Orthorhombic Sc2Zr6AsP3 from first principles

Sc2Zr6AsP3 was derived from ScTi3As2 (I4mm; itself a constructed crystal) by replacing 75% of the As by P in an ordered pattern, then replacing Ti by Zr.

How was it computed?
Structure relaxed by r2SCAN in the program VASP. Relaxed separately: PBEsol (VASP) and the machine-learned potential PET-OMAD-S.

Computing times, on virtual CPUs of a shared Intel Xeon server
Method | k-points | One run
r2SCAN (VASP) | 7×7×7 | 3.6 min on 6 CPUs
PBEsol (VASP) | 7×7×7 | 2.4 min on 4 CPUs
TM (VASP) | 7×7×7 | 40 min on 4 CPUs
PET-OMAD-S | n/a | under 1 s on 1 CPU
One run is the wall time to compute the 12-atom cell from scratch, at fixed geometry with those k-points, plus any analysis of its bands, orbitals and charges, which differs between methods.

The formation energy's elemental references include orthorhombic P. The density of states is a broadened average over interpolated bands, and can be 20% or more from the value at the Fermi level itself.

Where are the atoms?
The crystal is orthorhombic (Amm2). Its primitive cell in fractional coordinates:
a, b, c = 5.505, 5.504, 7.959 Å; α, β, γ = 90°, 69.77°, 90°
Sc 0.9983 0 0.0033
Sc 0.4982 0.5 0.0037
Zr 0.8564 0.5 0.2872
Zr 0.3593 0 0.2814
Zr 0.4325 0.7512 0.6371
Zr 0.9304 0.2488 0.6371
Zr 0.9304 0.7512 0.6371
Zr 0.4325 0.2488 0.6371
P 0.5423 0 0.9153
P 0.8181 0 0.3637
P 0.3175 0.5 0.365
As 0.0407 0.5 0.9187

What is known of its stability?
At 0 K, PET-OMAD-S finds no imaginary vibration in a supercell of 48 atoms.

What does the calculation predict?
Property | Method and value
Formation energy (eV/atom) | r2SCAN gives −1.104, PBEsol gives −1.087, PET-OMAD-S gives −1.100
Volume per atom (Å³) | r2SCAN gives 18.86, PBEsol gives 18.28, PET-OMAD-S gives 18.33
Bulk modulus (GPa) | PET-OMAD-S gives 123
Density of states within 0.4 eV of E_F (states/eV per atom) | r2SCAN gives 0.59, PBEsol gives 0.59

It has no band gap in r2SCAN, and the states at the Fermi level are mainly Zr d.